Relaxed structures: Im-3m Ta(110) on C2/c Ta2O5(100)

10 cells of Ta(110) on 3 of Ta2O5(100), with [3-31] along [011]; the film is strained by +2.5% and +1.8% in the plane and −2.3% along its normal. The learned potential PET-MAD placed the film on the substrate, for up to three pairs of terminations. DFT then relaxed up to 6 Å on each side of the interface, with the rest of the substrate held and the rest of the film rigid, and the same atoms of each slab alone.

The interface (O90Ta86), relaxed in r2SCAN+rVV10:
176
Lattice="4.8378 5.5109 0 -9.6756 5.5109 0 0 0 43.2" pbc="T T F"
O -0.148 2.388 7.555
O -4.7 5.141 7.557
O 0.137 5.141 7.557
O -4.986 7.898 7.555
O -0.148 7.898 7.555
O -4.7 10.652 7.557
Ta -1.083 0.892 8.363
O -2.568 2.119 8.37
Ta -3.764 3.646 8.364
Ta 1.074 3.646 8.364
O -7.12 4.876 8.369
O -2.282 4.876 8.369
O 2.556 4.876 8.369
Ta -5.921 6.403 8.363
Ta -1.083 6.403 8.363
O -7.406 7.63 8.37
O -2.568 7.63 8.37
Ta -3.764 9.157 8.364
O -0.495 0.986 10.157
O -4.346 3.737 10.16
O 0.492 3.737 10.16
O -5.333 6.497 10.157
O -0.495 6.497 10.157
O -4.346 9.248 10.16
O -2.139 2.864 11.497
O -7.536 5.619 11.497
O -2.698 5.619 11.497
O 2.139 5.619 11.497
O -6.977 8.375 11.497
O -2.139 8.375 11.497
Ta -1.194 1.339 11.891
Ta -3.643 4.095 11.892
Ta 1.195 4.095 11.892
Ta -6.031 6.85 11.891
Ta -1.193 6.85 11.891
Ta -3.643 9.606 11.892
O 0.348 2.291 12.706
O -5.186 5.046 12.706
O -0.348 5.046 12.706
O -4.49 7.802 12.706
O 0.348 7.802 12.706
O -5.186 10.557 12.706
O -2.071 1.221 13.81
O -2.767 3.976 13.81
O 2.071 3.976 13.81
O -6.909 6.731 13.81
O -2.071 6.731 13.81
O -2.767 9.487 13.81
Ta -3.607 2.188 14.627
Ta 1.231 2.188 14.627
Ta -6.069 4.943 14.627
Ta -1.231 4.943 14.627
Ta 3.607 4.943 14.627
Ta -3.607 7.699 14.627
O 0.273 0.659 15.013
O -5.111 3.414 15.013
O -0.273 3.414 15.013
O -4.565 6.17 15.013
O 0.273 6.17 15.013
O -5.111 8.925 15.013
O -2.879 2.548 16.358
O 1.959 2.548 16.358
O -6.797 5.304 16.358
O -1.959 5.304 16.358
O 2.879 5.304 16.358
O -2.879 8.059 16.358
O -0.273 1.682 17.703
O -4.565 4.437 17.703
O 0.273 4.437 17.703
O -5.111 7.193 17.703
O -0.273 7.193 17.703
O -4.565 9.948 17.703
Ta -3.607 2.908 18.089
Ta 1.231 2.908 18.089
Ta -6.069 5.664 18.089
Ta -1.231 5.664 18.089
Ta 3.607 5.664 18.089
Ta -3.607 8.419 18.089
O -2.071 3.876 18.906
O 2.767 3.876 18.906
O -7.605 6.631 18.906
O -2.767 6.631 18.906
O 2.071 6.631 18.906
O -2.071 9.387 18.906
O 0.306 2.748 20.016
O -4.479 2.812 19.972
O -5.129 5.531 20.025
O -0.344 5.503 19.965
O 4.502 5.548 20.006
O -4.572 8.289 19.984
Ta -1.238 3.769 20.842
Ta -8.526 6.5 20.815
Ta 1.108 6.509 20.755
Ta -3.621 6.571 20.834
Ta -6.073 9.24 20.844
Ta -5.938 3.793 20.97
O -2.08 7.762 21.07
O -7.375 5.117 21.201
O 2.216 5.094 21.222
O -2.554 5.106 21.336
O -2.402 2.418 21.517
O -7.192 7.9 21.636
O -0.245 4.102 22.391
O 0.197 6.816 22.369
O -5.149 9.709 22.364
O -4.807 3.955 22.542
O -4.267 7.139 22.472
O 0.438 1.181 22.601
O -2.366 9.083 23.284
Ta -3.487 2.394 23.643
O -1.932 1.213 23.665
Ta 1.565 2.335 23.908
Ta 4.074 5.324 23.901
Ta -0.781 5.027 24.086
O -6.974 6.323 24.14
O 2.624 3.908 24.196
O -2.431 3.951 24.219
Ta -3.423 7.745 24.196
Ta -5.945 4.71 24.256
O -1.89 6.563 24.55
O 0.735 6.219 24.604
O 0.078 3.34 24.703
O -4.49 6.073 24.665
O -4.682 9.143 24.906
O -4.712 3.208 25.01
O 0.414 0.866 25.116
Ta 3.057 3.718 26.377
Ta -2.823 3.591 26.452
Ta -7.571 6.398 26.487
Ta -4.713 6.329 26.639
Ta 1.023 6.372 26.558
Ta -0.932 0.958 26.728
Ta 0.053 3.729 26.675
Ta -1.882 6.402 26.654
Ta -3.708 9.093 26.739
Ta -5.742 3.611 26.769
Ta 1.084 2.262 28.846
Ta -1.859 2.31 28.916
Ta -3.778 4.978 28.909
Ta -0.866 5.037 28.942
Ta 2.041 4.989 28.851
Ta -6.688 5.08 28.917
Ta -5.739 7.806 28.858
Ta 0.089 7.754 28.939
Ta -4.755 10.549 28.866
Ta -2.826 7.763 28.968
Ta -0.885 0.888 31.145
Ta -5.723 3.643 31.145
Ta -2.82 3.643 31.145
Ta 0.083 3.643 31.145
Ta 2.985 3.643 31.145
Ta -7.658 6.399 31.145
Ta -4.755 6.399 31.145
Ta -1.852 6.399 31.145
Ta 1.05 6.399 31.145
Ta -3.788 9.154 31.145
Ta -1.847 2.268 33.465
Ta 1.055 2.268 33.465
Ta -6.685 5.023 33.465
Ta -3.782 5.023 33.465
Ta -0.88 5.023 33.465
Ta 2.023 5.023 33.465
Ta -5.718 7.779 33.465
Ta -2.815 7.779 33.465
Ta 0.088 7.779 33.465
Ta -4.75 10.534 33.465
Ta -0.874 0.892 35.612
Ta -5.711 3.647 35.612
Ta -2.809 3.647 35.612
Ta 0.094 3.647 35.612
Ta 2.997 3.647 35.612
Ta -7.647 6.403 35.612
Ta -4.744 6.403 35.612
Ta -1.841 6.403 35.612
Ta 1.062 6.403 35.612
Ta -3.776 9.158 35.612

The strained slab of Im-3m Ta(110) alone (Ta50), relaxed in r2SCAN+rVV10:
50
Lattice="4.8378 5.5109 0 -9.6756 5.5109 0 0 0 22.4" pbc="T T F"
Ta -0.853 0.742 6.754
Ta -5.69 3.498 6.754
Ta -2.788 3.497 6.754
Ta 0.115 3.498 6.754
Ta 3.018 3.497 6.754
Ta -7.625 6.253 6.754
Ta -4.723 6.253 6.754
Ta -1.82 6.253 6.754
Ta 1.083 6.253 6.754
Ta -3.755 9.008 6.754
Ta -1.821 2.119 8.919
Ta 1.082 2.119 8.919
Ta -6.658 4.875 8.919
Ta -3.756 4.875 8.919
Ta -0.853 4.875 8.919
Ta 2.05 4.875 8.919
Ta -5.691 7.63 8.919
Ta -2.788 7.63 8.919
Ta 0.114 7.63 8.919
Ta -4.723 10.386 8.919
Ta -0.853 0.742 11.201
Ta -5.691 3.497 11.201
Ta -2.788 3.497 11.201
Ta 0.114 3.497 11.201
Ta 3.017 3.497 11.201
Ta -7.626 6.253 11.201
Ta -4.723 6.253 11.201
Ta -1.821 6.253 11.201
Ta 1.082 6.253 11.201
Ta -3.756 9.008 11.201
Ta -1.816 2.122 13.52
Ta 1.087 2.122 13.52
Ta -6.654 4.877 13.52
Ta -3.751 4.877 13.52
Ta -0.848 4.877 13.52
Ta 2.055 4.877 13.52
Ta -5.686 7.633 13.52
Ta -2.783 7.633 13.52
Ta 0.119 7.633 13.52
Ta -4.718 10.388 13.52
Ta -0.842 0.746 15.668
Ta -5.68 3.501 15.668
Ta -2.777 3.501 15.668
Ta 0.126 3.501 15.668
Ta 3.028 3.501 15.668
Ta -7.615 6.257 15.668
Ta -4.712 6.257 15.668
Ta -1.809 6.257 15.668
Ta 1.093 6.257 15.668
Ta -3.744 9.012 15.668
